Relaxed point defects in Y13La6Pt45 (R3m)

Each is one defect in a periodic cell, named by the atoms that it adds and removes. Nearby atoms may have rearranged, and its site needn't be the most stable one. Unless it was free, the lattice is the bulk crystal's, which may come from another functional.

One interstitial H atom (HLa6Pt45Y13), relaxed in r2SCAN with the lattice free:
65
Lattice="-5.9414 10.2907 0 -5.9414 -10.2907 0 -23.7654 13.721 9.7243" pbc="T T T"
Pt -7.307 -7.695 0.054
Pt -5.94 -5.108 0.056
Pt -7.392 -2.594 0.056
Pt -4.489 -2.594 0.056
Pt -10.316 -2.483 0.054
Pt -8.95 -0.117 0.054
Pt -2.931 -0.117 0.054
Pt -10.516 2.595 0.054
Pt -7.506 7.808 0.054
La -8.923 -5.154 0.165
La -5.94 0.012 0.165
Pt -7.518 2.518 0.176
Pt -4.363 2.518 0.176
La -8.9 5.137 0.165
Pt -5.94 5.25 0.176
H -11.882 -0.001 1.826
Y -11.882 -2.083 2.31
Y -13.684 1.039 2.31
Y -10.079 1.039 2.31
Y -11.882 3.726 2.532
Y -14.595 8.425 2.532
Y -9.169 8.425 2.532
La -17.823 3.429 2.588
Pt -13.346 6.014 2.599
Pt -10.417 6.014 2.599
Pt -11.882 8.55 2.599
Pt -13.454 -4.289 2.747
Pt -16.381 0.781 2.747
Pt -14.809 3.503 2.747
Pt -8.955 3.503 2.747
Pt -16.251 6.002 2.747
Pt -13.324 11.072 2.747
Pt -19.337 9.415 4.684
Pt -16.31 9.415 4.684
Pt -17.823 12.037 4.684
Pt -19.378 -0.834 5.024
Pt -22.292 4.213 5.024
Pt -20.737 6.907 5.024
Pt -14.909 6.907 5.024
Pt -22.21 9.457 5.024
Pt -19.296 14.504 5.024
Pt -17.823 1.7 5.072
Pt -19.321 4.293 5.072
Pt -16.326 4.293 5.072
La -23.765 6.859 5.096
Y -20.752 1.738 5.16
Y -17.823 6.811 5.16
Y -20.836 12.029 5.16
La -17.823 10.289 7.223
Pt -25.224 2.602 7.388
Y -26.716 5.155 7.419
Pt -28.181 7.724 7.388
Pt -26.722 10.251 7.388
Y -23.765 10.267 7.419
Pt -20.807 10.251 7.388
Pt -25.29 12.839 7.358
Pt -22.239 12.839 7.358
Pt -28.247 12.892 7.388
Y -26.754 15.446 7.419
Pt -23.765 15.481 7.358
Pt -25.289 18.015 7.388
Pt -23.765 5.146 7.486
Pt -25.248 7.716 7.486
Pt -22.281 7.716 7.486
Y -23.765 13.719 9.435
